Relaxed surfaces of SeGe6In14S28 (P-1)

Miller indices refer to the conventional cell with roughly a = 10.2 Å, b = 11.7 Å, c = 11.8 Å, alpha = 95.2°, beta = 114.1°, gamma = 112.2°. A slab's termination, or an adsorbate's site, needn't be the most stable one. Unless it was free, the lattice is the bulk crystal's, which may come from another functional.

A (001) slab (12 Ge, 28 In, 56 S and 2 Se atoms), relaxed in r2SCAN with the first 56 atoms held:
98
Lattice="10.1953 0 0 -4.4157 10.8835 0 0 0 34.7018" pbc="T T F"
In 1.35 9.869 12.006
S 4.503 1.297 12.174
In 4.754 8.448 12.158
Ge 5.435 3.611 12.261
S 6.43 6.506 12.396
S -0.434 5.455 12.902
S 3.65 10.8 12.884
S -2.806 10.042 13.297
In -1.658 7.749 13.441
Ge 2.461 1.574 13.613
In 1.833 6.483 13.681
S 3.298 4.429 14.048
S 0.635 8.773 14.263
S 6.722 3.482 14.379
S 4.059 7.826 14.594
In 5.525 5.772 14.961
Ge 4.896 10.681 15.029
In -1.18 4.506 15.201
S -0.032 2.213 15.345
S -2.404 6.8 15.74
S 3.707 1.455 15.758
S 0.928 5.749 16.246
Ge 1.922 8.644 16.381
S 7.27 0.075 16.468
In 2.604 3.807 16.484
In 6.007 2.386 16.635
S 4.892 4.738 17.321
S -3.589 10.312 17.381
S 8.066 3.61 17.722
In -0.303 1.774 17.89
Ge -0.916 6.696 17.923
In 3.034 0.394 18.013
S -0.027 8.977 17.956
S 1.86 2.787 18.655
S 3.735 8.269 18.786
S 5.194 1.393 18.944
In 2.53 10.512 19.23
Se 6.377 4.542 19.427
In 5.808 9.456 19.623
S -2.635 7.691 19.909
S 9.019 0.816 20.067
S 0.698 6.298 20.198
In -0.476 8.69 20.84
S 2.586 0.108 20.897
Ge 3.475 2.389 20.931
In 2.861 7.31 20.963
S 4.688 5.474 21.131
S 7.862 4.346 21.533
S 1.732 9.656 21.472
In 6.746 6.699 22.218
In -0.045 5.277 22.369
S 5.484 9.009 22.385
Ge 0.636 0.441 22.473
S 1.631 3.335 22.607
S 4.962 2.284 23.113
S -1.149 7.629 23.095
S 3.069 6.373 6.704
S 5.791 2.792 6.958
S 0.389 4.346 7.562
In 4.808 5.021 7.817
S 9.301 1.482 8.047
In 7.891 3.616 8.097
Ge 3.968 10.145 8.099
S 7.054 5.975 8.247
Se 1.433 6.244 8.153
S 2.797 0.53 8.433
In 1.558 2.653 8.947
In 4.881 1.73 9.09
S 2.212 10.877 9.661
S 3.703 3.899 9.769
S 5.506 9.561 9.95
S 7.494 3.36 10.688
In 8.813 1.13 10.781
Ge -2.003 5.804 10.751
In -2.367 10.483 10.759
S -0.74 8.616 10.948
S 0.904 2.004 11.258
S 2.538 7.567 11.401
S 2.604 6.821 23.51
In 3.674 4.51 23.761
Ge 3.403 9.184 23.802
In 7.232 3.285 23.915
S 8.768 1.249 23.968
S 2.017 0.209 24.433
S 6.054 5.613 24.527
S -0.83 4.622 24.925
In 0.725 2.459 25.205
In 4.355 1.422 25.415
Ge 0.017 7.9 25.384
S 0.848 10.055 25.806
S 2.942 3.443 26.019
S 4.279 8.984 26.137
In -3.588 9.829 26.21
In 8.014 0.544 26.302
Ge 7.547 5.565 26.425
S 6.493 2.468 26.459
S -2.015 7.94 26.681
S 0.087 1.106 27.362

A (001) slab (12 Ge, 28 In, 56 S and 2 Se atoms), relaxed in r2SCAN with the first 58 atoms held:
98
Lattice="10.1953 0 0 -4.4157 10.8835 0 0 0 34.6464" pbc="T T F"
S 6.659 5.957 11.446
S 2.754 0.556 11.577
S -0.202 4.564 11.735
In 1.55 2.799 12.021
Se 0.981 7.713 12.218
In 4.827 1.743 12.414
S 2.164 10.862 12.7
S 3.623 3.986 12.858
S 5.497 9.468 12.989
In 8.739 0.977 13.631
S 7.385 3.278 13.688
Ge -1.922 5.559 13.722
In -2.535 10.481 13.754
S -0.709 8.645 13.922
S 0.751 1.943 14.263
S 2.465 7.517 14.324
In 1.35 9.869 15.009
S 4.503 1.297 15.176
In 4.754 8.448 15.16
Ge 5.435 3.611 15.264
S 6.43 6.506 15.398
S -0.434 5.455 15.904
S 3.65 10.8 15.886
S -2.806 10.042 16.299
In -1.658 7.749 16.443
Ge 2.461 1.574 16.615
In 1.833 6.483 16.683
S 3.298 4.429 17.05
S 0.635 8.773 17.265
S 6.722 3.482 17.381
S 4.059 7.826 17.597
In 5.525 5.772 17.963
Ge 4.896 10.681 18.031
In -1.18 4.506 18.203
S -0.032 2.213 18.347
S -2.404 6.8 18.742
S 3.707 1.455 18.761
S 0.928 5.749 19.248
Ge 1.922 8.644 19.383
S 7.27 0.075 19.47
In 2.604 3.807 19.486
In 6.007 2.386 19.638
S 4.892 4.738 20.323
S -3.589 10.312 20.383
S 8.066 3.61 20.724
In -0.303 1.774 20.892
Ge -0.916 6.696 20.925
In 3.034 0.394 21.016
S -0.027 8.977 20.958
S 1.86 2.787 21.657
S 3.735 8.269 21.788
S 5.194 1.393 21.947
In 2.53 10.512 22.233
Se 6.377 4.542 22.429
In 5.808 9.456 22.625
S -2.635 7.691 22.911
S 9.019 0.816 23.07
S 0.698 6.298 23.2
S 1.233 7.196 7.339
S 3.358 0.178 7.779
Ge 4.106 2.594 8.068
S 4.653 5.445 8.238
In 3.531 7.802 8.349
S -1.683 4.826 8.38
S 5.882 8.743 8.394
In 0.426 9.259 8.591
S 2.651 10.297 8.612
In 6.851 6.608 8.99
S 2.059 3.066 9.246
Ge 1.558 0.613 9.277
In 0.439 5.813 9.434
S 5.577 2.572 10.094
S -0.658 7.988 10.437
In 7.91 3.64 10.614
S 2.604 6.783 10.625
In 4.457 4.948 10.726
Ge 3.738 10.097 10.767
S 9.13 1.385 10.89
S -1.773 10.87 23.756
Ge 3.62 2.158 23.88
In 2.9 7.307 23.92
S 4.753 5.472 24.022
In -0.552 8.615 24.032
S 8.016 4.267 24.21
S 1.78 9.683 24.552
In 6.918 6.443 25.212
Ge 0.02 0.758 25.369
S 5.299 9.189 25.4
In 0.506 5.648 25.657
S 4.706 1.958 26.035
In 6.932 2.997 26.055
S 1.475 3.512 26.253
In 3.827 4.453 26.297
S -1.155 7.429 26.266
S 2.704 6.81 26.409
Ge 3.251 9.661 26.578
S 8.415 1.193 26.867
S 6.125 5.059 27.307

A (001) slab (12 Ge, 28 In, 56 S and 2 Se atoms), relaxed in r2SCAN with the first 58 atoms held:
98
Lattice="10.1953 0 0 -4.4157 10.8835 0 0 0 34.6319" pbc="T T F"
S -0.434 5.455 11.497
S 3.65 10.8 11.479
S -2.806 10.042 11.893
In -1.658 7.749 12.037
Ge 2.461 1.574 12.209
In 1.833 6.483 12.277
S 3.298 4.429 12.643
S 0.635 8.773 12.858
S 6.722 3.482 12.975
S 4.059 7.826 13.19
In 5.525 5.772 13.556
Ge 4.896 10.681 13.624
In -1.18 4.506 13.797
S -0.032 2.213 13.94
S -2.404 6.8 14.336
S 3.707 1.455 14.354
S 0.928 5.749 14.841
Ge 1.922 8.644 14.976
S 7.27 0.075 15.063
In 2.604 3.807 15.079
In 6.007 2.386 15.231
S 4.892 4.738 15.916
S -3.589 10.312 15.977
S 8.066 3.61 16.318
In -0.303 1.774 16.485
Ge -0.916 6.696 16.518
In 3.034 0.394 16.609
S -0.027 8.977 16.552
S 1.86 2.787 17.251
S 3.735 8.269 17.381
S 5.194 1.393 17.54
In 2.53 10.512 17.826
Se 6.377 4.542 18.022
In 5.808 9.456 18.218
S -2.635 7.691 18.504
S 9.019 0.816 18.663
S 0.698 6.298 18.794
In -0.476 8.69 19.435
S 2.586 0.108 19.493
Ge 3.475 2.389 19.526
In 2.861 7.31 19.559
S 4.688 5.474 19.727
S 7.862 4.346 20.128
S 1.732 9.656 20.067
In 6.746 6.699 20.813
In -0.045 5.277 20.965
S 5.484 9.009 20.981
Ge 0.636 0.441 21.068
S 1.631 3.335 21.203
S 4.962 2.284 21.709
S -1.149 7.629 21.69
S 2.591 6.871 22.104
In 3.738 4.578 22.248
Ge 3.442 9.286 22.42
In 7.229 3.312 22.488
S 8.694 1.259 22.854
S 6.032 5.602 23.07
S 1.923 0.311 23.186
S 2.683 0.71 7.169
S -0.102 4.306 7.165
In 1.779 3.03 7.953
S 4.061 3.947 8.09
In 4.799 1.632 8.202
S 2.097 10.769 8.197
Se 0.716 7.305 8.582
S 5.423 9.545 8.583
Ge -1.435 5.158 8.872
In 8.639 0.944 9.227
S 7.443 3.193 9.243
In -2.65 10.611 9.278
S -0.721 8.693 9.65
S 0.699 1.965 9.978
S 2.447 7.509 9.956
Ge 5.582 3.766 10.738
In 1.371 9.994 10.663
S 4.519 1.332 10.817
In 5.08 8.615 10.916
S 6.422 6.515 11.027
S -0.753 4.634 23.404
In 0.635 2.556 23.823
Ge -0.021 7.499 23.933
S 1.015 9.834 23.945
In 4.252 1.236 24.014
S 4.748 9.112 24.545
S 3.009 3.611 24.568
S 6.263 2.554 25.117
In 8.085 0.607 25.334
Ge 7.161 5.726 25.294
S -2.06 7.904 25.372
In -3.09 10.221 25.416
S 0.096 1.485 26.131
In 3.535 7.853 26.331
Ge 4.431 3.607 26.542
In 0.711 9.548 26.478
S 3.395 0.373 26.561
S 1.223 7.135 26.589
S 5.185 5.962 26.667
S 2.957 10.199 27.402

A (011) slab (12 Ge, 28 In, 56 S and 2 Se atoms), relaxed in r2SCAN with the first 35 atoms held:
98
Lattice="10.1953 0 0 0.3833 17.3721 0 0 0 27.2415" pbc="T T F"
S 10.376 15.345 11.379
S 8.858 5.734 11.641
S 2.67 0.485 11.694
S 5.727 3.084 11.757
S 5.434 6.696 11.93
S 1.993 8.29 11.895
S 1.135 11.74 11.884
S 4.006 14.218 11.949
S 9.691 1.634 12.032
S 2.395 4.231 11.966
S 8.449 9.146 12.006
S 7.043 16.643 11.965
S 4.886 10.68 12.243
S 7.768 13.158 12.204
Se 0.981 0.238 13.621
Ge 6.721 5.346 13.567
Ge 2.844 10.058 13.57
Ge 8.657 14.983 13.572
Ge 3.883 2.864 13.67
Ge 9.696 7.789 13.671
Ge 5.819 12.501 13.674
S 4.772 4.69 15.038
S 7.653 7.168 14.999
S 4.091 8.701 15.236
S 2.849 16.213 15.209
S 5.497 1.204 15.277
S 8.534 3.629 15.293
S 0.351 9.557 15.347
S 7.105 11.152 15.311
S 10.145 13.616 15.276
S 1.21 6.108 15.357
S 6.813 14.764 15.485
S 9.87 17.362 15.547
S 3.681 12.113 15.6
S 2.164 2.502 15.862
Ge 1.765 13.535 7.369
Se 5.559 8.082 7.58
Ge 8.907 11.207 7.639
Ge 4.709 16.085 7.585
S 9.896 13.191 8.571
S 2.457 15.496 8.56
S 10.355 9.613 8.741
S 1.452 2.288 8.838
S 4.448 4.705 8.819
S 6.219 14.467 8.767
S 8.962 17.358 8.754
S 7.208 7.353 8.858
S 3.233 12.109 8.912
S 4.841 0.501 8.99
S 1.051 5.996 9.014
S 8.147 3.358 9.113
S 4.103 8.441 9.25
S 7.136 11.021 9.397
In 8.257 15.365 9.998
In 0.554 0.279 10.09
In 6.6 5.047 10.107
In 2.173 10.17 10.139
In 3.571 2.701 10.152
In 9.915 7.595 10.339
In 0.147 3.914 10.39
In 5.357 12.693 10.361
In 3.157 6.167 10.477
In 1.921 13.799 10.614
In 7.483 1.45 10.694
In 6.175 8.849 10.902
In 4.836 16.364 10.987
In 9.043 11.379 11.068
In 3.467 6.535 16.22
In 7.69 1.497 16.296
In 5.082 16.382 16.549
In 0.446 4.07 16.594
In 6.441 9.072 16.677
In 9.395 11.447 16.824
In 2.181 13.847 16.853
In 7.285 5.138 16.955
In 10.275 7.769 17.129
In 8.951 15 17.116
In 1.382 0.147 17.18
In 5.889 12.635 17.22
In 4.253 2.479 17.284
In 3.084 10.288 17.267
S 5.47 6.716 17.846
S 8.525 9.223 18.124
S 4.401 14.458 18.091
S 1.332 11.762 18.217
S 7.697 17.201 18.19
S 6.433 3.216 18.402
S 9.439 5.592 18.353
S 2.32 7.985 18.354
S 8.096 13.004 18.413
S 0.889 15.484 18.392
S 3.575 0.447 18.478
S 5.244 10.444 18.467
S 10.102 2.17 18.628
S 2.728 4.484 18.71
Ge 7.893 1.572 19.645
Ge 3.704 6.495 19.641
Ge 0.637 4.09 19.874
